Relaxed point defects in Zr4MoC5 (R-3m)

Each is one defect in a periodic cell, named by the atoms that it adds and removes. Nearby atoms may have rearranged, and its site needn't be the most stable one. Unless it was free, the lattice is the bulk crystal's, which may come from another functional.

One interstitial Br atom (BrC35Mo7Zr28), relaxed in r2SCAN with the lattice free:
71
Lattice="-1.6986 -8.648 0.0175 6.6212 -5.7321 0.0082 -8.2101 23.9409 13.4725" pbc="T T T"
Mo 3.142 -11.554 0.087
Mo 4.448 -8.968 0.113
Mo 1.511 -8.929 0.13
Br -0.035 -1.984 1.076
C 5.035 -4.803 1.216
C 3.295 -7.817 1.28
C -1.719 -4.843 1.297
C 1.704 -4.801 1.34
C 3.308 -1.965 1.34
C 0.098 -7.735 1.371
Zr 0.047 1.869 2.635
Zr 1.681 -6.771 2.678
Zr 3.317 -3.852 2.686
Zr 0.011 -4.014 2.82
Zr -1.748 -0.941 2.822
Zr 1.786 -0.948 2.834
Zr -1.615 4.697 2.778
C -1.644 -2.929 4.037
C 1.665 -2.926 4.043
C -3.285 -0.058 4.048
C 0.014 -0.057 4.021
C -1.61 2.818 4.042
C 1.71 2.831 4.037
C 3.354 -0.025 4.053
Zr 0.022 -1.966 5.434
Zr -1.623 0.918 5.441
Zr 0.047 3.777 5.45
Zr -3.249 9.534 5.442
Zr 1.697 0.934 5.455
Zr -3.268 3.767 5.458
Zr -1.607 6.665 5.454
C -3.288 1.861 6.782
C 0.043 1.873 6.782
C -4.931 4.734 6.793
C -1.604 4.752 6.781
C 1.712 4.767 6.79
C -3.262 7.625 6.776
C 0.067 7.634 6.791
Zr -1.619 2.835 8.12
Zr -3.276 5.711 8.14
Zr 0.066 5.72 8.111
Zr -1.596 8.587 8.13
Zr -3.242 11.469 8.111
Zr -4.892 14.329 8.113
Zr -4.91 8.57 8.161
C -1.631 6.686 9.538
C -6.55 9.513 9.533
C -3.239 9.546 9.545
C 0.049 9.55 9.509
C -4.877 12.435 9.52
C -1.572 12.446 9.504
C -4.919 6.678 9.552
Zr -8.175 10.508 10.776
Zr -4.894 10.559 10.813
Zr -1.551 10.573 10.782
Zr -3.226 13.388 10.827
Zr -4.988 16.216 10.797
Zr -3.204 7.612 10.9
Zr -6.567 13.359 10.856
C -6.518 11.405 12.166
C -3.087 11.639 12.272
C -5.023 14.251 12.259
C -1.477 14.295 12.266
C -8.18 14.383 12.292
C -6.552 17.308 12.253
C -3.524 16.787 12.36
C -2.757 17.793 12.587
Mo -9.516 15.824 13.385
Mo -7.887 18.395 13.385
Mo -6.216 20.83 13.442
Mo -5.002 18.382 13.477
